Relaxed structures from a DFT study of the etch step HCl(g) → Cl (on 1 Si) + H (on 1 N) (HCl splitting its H-Cl bond, starting over Si and N) on bare β-Si3N4(0001)

They can include metastable forms, forms that only their symmetry keeps from distorting, and reference structures, such as a clean host or a free molecule. Many lattices were held, and may come from another functional. Learned potentials proposed many of the starting structures, and made any amorphous part.

A slab (1 Cl, 19 H, 60 N and 45 Si atoms), relaxed in r2SCAN+rVV10 with the first 60 atoms held:
125
Lattice="13.1581 0 0 -6.5791 11.3953 0 0 0 22.5" pbc="T T F"
H 10.907 0.976 6
H 6.859 1.361 6
H 1.971 1.461 6
H 4.328 4.775 6
H 0.28 5.159 6
H 8.55 5.26 6
H -2.251 8.573 6
H 6.859 8.958 6
H 1.971 9.058 6
H 4.546 1.866 6.36
H -0.657 2.727 6.36
H 9.269 3.005 6.359
H -2.033 5.664 6.36
H 5.922 6.525 6.36
H 2.689 6.803 6.359
H 4.546 9.463 6.36
H -0.657 10.323 6.36
H -3.89 10.602 6.359
N 8.772 0 7.197
Si 10.487 0.212 7.197
Si 7.731 1.379 7.197
Si 1.52 2.207 7.197
N -0.203 2.392 7.197
N 4.609 2.426 7.197
N 8.752 2.779 7.197
N 2.193 3.798 7.197
Si 3.908 4.011 7.197
Si 1.152 5.177 7.197
Si 8.099 6.006 7.197
N -1.97 6.225 7.197
N 6.376 6.191 7.197
N 2.173 6.577 7.197
N -4.386 7.597 7.197
Si -2.672 7.809 7.197
Si 7.731 8.975 7.197
Si 1.52 9.804 7.197
N -0.203 9.989 7.197
N 4.609 10.023 7.197
N -4.406 10.375 7.197
N 4.386 0 8.649
N 10.985 1.02 8.649
N 1.97 1.372 8.649
N 6.783 1.406 8.649
Si 5.059 1.591 8.649
Si -1.152 2.42 8.649
Si 9.251 3.586 8.649
N -2.193 3.799 8.649
N 4.406 4.818 8.649
N 0.203 5.205 8.649
N 8.549 5.171 8.649
Si -1.52 5.389 8.649
Si 5.427 6.218 8.649
Si 2.672 7.384 8.649
N 4.386 7.597 8.649
N -2.173 8.617 8.649
N 1.97 8.969 8.649
N 6.782 9.003 8.649
Si 5.059 9.188 8.649
Si -1.152 10.017 8.649
Si -3.908 11.183 8.649
Si 10.503 0.188 10.073
Si 7.749 1.405 10.07
Si 1.486 2.2 10.095
N -0.234 2.357 10.112
N 4.657 2.416 10.114
N 8.735 2.823 10.113
N 2.196 3.793 10.117
Si 3.921 3.981 10.069
Si 1.17 5.198 10.07
Si 8.065 6.005 10.071
N -1.924 6.217 10.113
N 6.344 6.157 10.114
N 2.157 6.62 10.112
N -4.385 7.596 10.117
Si -2.654 7.78 10.071
Si 7.747 8.999 10.068
Si 1.489 9.804 10.072
N -0.234 9.95 10.115
N 4.656 10.015 10.114
N -4.417 10.412 10.111
N 2.193 11.394 10.114
N 10.896 1.038 11.54
N 6.821 1.322 11.545
N 4.317 4.83 11.539
N 0.236 5.121 11.537
N 8.597 5.239 11.544
N -2.26 8.624 11.548
N 6.815 8.92 11.541
N 2.022 9.039 11.547
N 4.391 -0.001 11.594
N 2.013 1.426 11.567
Si 5.089 1.581 11.637
Si -1.164 2.416 11.64
Si 9.252 3.614 11.633
N 10.962 3.801 11.582
Si -1.493 5.372 11.633
Si 5.398 6.203 11.635
Si 2.666 7.407 11.637
N 4.382 7.598 11.59
Si 5.079 9.175 11.635
Si -1.172 10 11.638
Si -3.903 11.208 11.62
Si 7.965 1.471 12.787
Si 3.857 3.768 12.776
Si 1.385 5.243 12.775
Si 7.902 6.148 12.79
Si -2.707 7.557 12.787
Si -5.199 9.043 12.779
Si 1.333 9.962 12.789
Si 3.881 11.375 12.787
Si 1.345 2.261 12.909
N -0.255 2.357 13.034
N 4.665 2.41 13.037
N 8.761 2.835 13.043
N -1.931 6.183 13.043
N 6.323 6.179 13.042
N 2.176 6.612 13.034
N -0.247 9.976 13.045
N 4.652 9.995 13.04
N -4.383 10.398 13.026
N 8.779 0.004 13.256
N 2.189 3.788 13.257
N 8.772 7.584 13.258
Cl 2.121 1.098 14.795
H 2.12 2.19 15.492

A slab (1 Cl, 19 H, 60 N and 45 Si atoms), relaxed in r2SCAN+rVV10 with the first 60 atoms held:
125
Lattice="13.1581 0 0 -6.5791 11.3953 0 0 0 22.5" pbc="T T F"
H 10.907 0.976 6
H 6.859 1.361 6
H 1.971 1.461 6
H 4.328 4.775 6
H 0.28 5.159 6
H 8.55 5.26 6
H -2.251 8.573 6
H 6.859 8.958 6
H 1.971 9.058 6
H 4.546 1.866 6.36
H -0.657 2.727 6.36
H 9.269 3.005 6.359
H -2.033 5.664 6.36
H 5.922 6.525 6.36
H 2.689 6.803 6.359
H 4.546 9.463 6.36
H -0.657 10.323 6.36
H -3.89 10.602 6.359
N 8.772 0 7.197
Si 10.487 0.212 7.197
Si 7.731 1.379 7.197
Si 1.52 2.207 7.197
N -0.203 2.392 7.197
N 4.609 2.426 7.197
N 8.752 2.779 7.197
N 2.193 3.798 7.197
Si 3.908 4.011 7.197
Si 1.152 5.177 7.197
Si 8.099 6.006 7.197
N -1.97 6.225 7.197
N 6.376 6.191 7.197
N 2.173 6.577 7.197
N -4.386 7.597 7.197
Si -2.672 7.809 7.197
Si 7.731 8.975 7.197
Si 1.52 9.804 7.197
N -0.203 9.989 7.197
N 4.609 10.023 7.197
N -4.406 10.375 7.197
N 4.386 0 8.649
N 10.985 1.02 8.649
N 1.97 1.372 8.649
N 6.783 1.406 8.649
Si 5.059 1.591 8.649
Si -1.152 2.42 8.649
Si 9.251 3.586 8.649
N -2.193 3.799 8.649
N 4.406 4.818 8.649
N 0.203 5.205 8.649
N 8.549 5.171 8.649
Si -1.52 5.389 8.649
Si 5.427 6.218 8.649
Si 2.672 7.384 8.649
N 4.386 7.597 8.649
N -2.173 8.617 8.649
N 1.97 8.969 8.649
N 6.782 9.003 8.649
Si 5.059 9.188 8.649
Si -1.152 10.017 8.649
Si -3.908 11.183 8.649
Si 10.503 0.187 10.072
Si 7.749 1.405 10.07
Si 1.486 2.2 10.095
N -0.234 2.357 10.112
N 4.657 2.416 10.114
N 8.734 2.823 10.113
N 2.196 3.793 10.118
Si 3.921 3.981 10.069
Si 1.17 5.198 10.07
Si 8.065 6.005 10.071
N -1.924 6.217 10.113
N 6.344 6.157 10.114
N 2.157 6.62 10.112
N -4.385 7.596 10.117
Si -2.654 7.78 10.071
Si 7.747 8.999 10.068
Si 1.489 9.804 10.072
N -0.234 9.95 10.115
N 4.656 10.015 10.114
N -4.417 10.413 10.111
N 2.193 11.394 10.114
N 10.895 1.038 11.54
N 6.821 1.323 11.545
N 4.317 4.829 11.539
N 0.236 5.122 11.537
N 8.596 5.239 11.544
N -2.259 8.624 11.548
N 6.816 8.921 11.541
N 2.023 9.039 11.547
N 4.391 -0.001 11.593
N 2.012 1.426 11.567
Si 5.089 1.581 11.636
Si -1.165 2.416 11.64
Si 9.252 3.614 11.633
N 10.961 3.802 11.581
Si -1.492 5.373 11.633
Si 5.398 6.203 11.635
Si 2.666 7.407 11.637
N 4.383 7.598 11.591
Si 5.08 9.175 11.635
Si -1.172 10 11.638
Si -3.902 11.208 11.62
Si 7.965 1.471 12.787
Si 3.856 3.768 12.778
Si 1.385 5.244 12.776
Si 7.902 6.148 12.79
Si -2.707 7.557 12.787
Si -5.199 9.043 12.78
Si 1.332 9.962 12.789
Si 3.88 11.375 12.787
Si 1.344 2.263 12.907
N -0.257 2.36 13.035
N 4.664 2.409 13.036
N 8.761 2.835 13.043
N -1.931 6.183 13.043
N 6.323 6.18 13.043
N 2.176 6.613 13.034
N -0.248 9.976 13.044
N 4.653 9.996 13.041
N -4.382 10.399 13.026
N 8.779 0.004 13.257
N 2.188 3.789 13.256
N 8.772 7.584 13.259
Cl 2.102 1.098 14.8
H 2.03 2.176 15.515

A slab (1 Cl, 19 H, 60 N and 45 Si atoms), relaxed in r2SCAN+rVV10 with the first 60 atoms held:
125
Lattice="13.1581 0 0 -6.5791 11.3953 0 0 0 22.5" pbc="T T F"
H 10.907 0.976 6
H 6.859 1.361 6
H 1.971 1.461 6
H 4.328 4.775 6
H 0.28 5.159 6
H 8.55 5.26 6
H -2.251 8.573 6
H 6.859 8.958 6
H 1.971 9.058 6
H 4.546 1.866 6.36
H -0.657 2.727 6.36
H 9.269 3.005 6.359
H -2.033 5.664 6.36
H 5.922 6.525 6.36
H 2.689 6.803 6.359
H 4.546 9.463 6.36
H -0.657 10.323 6.36
H -3.89 10.602 6.359
N 8.772 0 7.197
Si 10.487 0.212 7.197
Si 7.731 1.379 7.197
Si 1.52 2.207 7.197
N -0.203 2.392 7.197
N 4.609 2.426 7.197
N 8.752 2.779 7.197
N 2.193 3.798 7.197
Si 3.908 4.011 7.197
Si 1.152 5.177 7.197
Si 8.099 6.006 7.197
N -1.97 6.225 7.197
N 6.376 6.191 7.197
N 2.173 6.577 7.197
N -4.386 7.597 7.197
Si -2.672 7.809 7.197
Si 7.731 8.975 7.197
Si 1.52 9.804 7.197
N -0.203 9.989 7.197
N 4.609 10.023 7.197
N -4.406 10.375 7.197
N 4.386 0 8.649
N 10.985 1.02 8.649
N 1.97 1.372 8.649
N 6.783 1.406 8.649
Si 5.059 1.591 8.649
Si -1.152 2.42 8.649
Si 9.251 3.586 8.649
N -2.193 3.799 8.649
N 4.406 4.818 8.649
N 0.203 5.205 8.649
N 8.549 5.171 8.649
Si -1.52 5.389 8.649
Si 5.427 6.218 8.649
Si 2.672 7.384 8.649
N 4.386 7.597 8.649
N -2.173 8.617 8.649
N 1.97 8.969 8.649
N 6.782 9.003 8.649
Si 5.059 9.188 8.649
Si -1.152 10.017 8.649
Si -3.908 11.183 8.649
N 8.773 0.001 10.114
Si 10.501 0.179 10.066
Si 7.746 1.405 10.071
Si 1.502 2.189 10.124
N -0.228 2.357 10.113
N 4.651 2.415 10.11
N 8.743 2.818 10.113
N 2.196 3.786 10.117
Si 3.921 3.982 10.07
Si 1.172 5.192 10.067
Si 8.064 6.007 10.072
N -1.931 6.212 10.111
N 6.344 6.158 10.112
N 2.154 6.618 10.108
N -4.385 7.596 10.121
Si -2.655 7.781 10.072
Si 7.748 9.004 10.072
Si 1.484 9.806 10.07
N -0.236 9.955 10.113
N 4.657 10.015 10.113
N -4.42 10.418 10.108
N 10.909 1.031 11.54
N 6.818 1.332 11.543
N 4.317 4.836 11.534
N 0.235 5.118 11.534
N 8.587 5.226 11.542
N -2.242 8.608 11.546
N 6.81 8.912 11.54
N 2.022 9.046 11.54
N 4.385 0.004 11.579
N 1.947 1.402 11.619
Si 5.081 1.583 11.634
Si -1.191 2.422 11.567
Si 9.242 3.61 11.633
N 10.96 3.804 11.602
Si -1.487 5.388 11.63
Si 5.395 6.205 11.63
Si 2.664 7.415 11.631
N 4.379 7.599 11.583
Si 5.082 9.169 11.632
Si -1.182 10.003 11.637
Si -3.908 11.197 11.637
Si 7.952 1.464 12.793
Si 3.859 3.784 12.785
Si 1.408 5.262 12.754
Si 7.894 6.128 12.798
Si -2.711 7.557 12.794
Si -5.2 9.008 12.785
Si 1.321 9.948 12.791
Si 3.858 11.357 12.775
N -0.22 2.387 12.982
N 4.657 2.417 13.022
N 8.78 2.813 13.042
N -1.928 6.181 13.045
N 6.315 6.174 13.039
N 2.156 6.649 13.03
N -0.257 9.983 13.042
N 4.645 9.991 13.034
N -4.313 10.31 13.002
Si 1.47 2.189 13.091
N 2.194 3.819 13.219
N 8.77 7.548 13.264
N 2.188 11.391 13.252
H -0.686 2.787 13.792
Cl 1.918 1.317 14.859
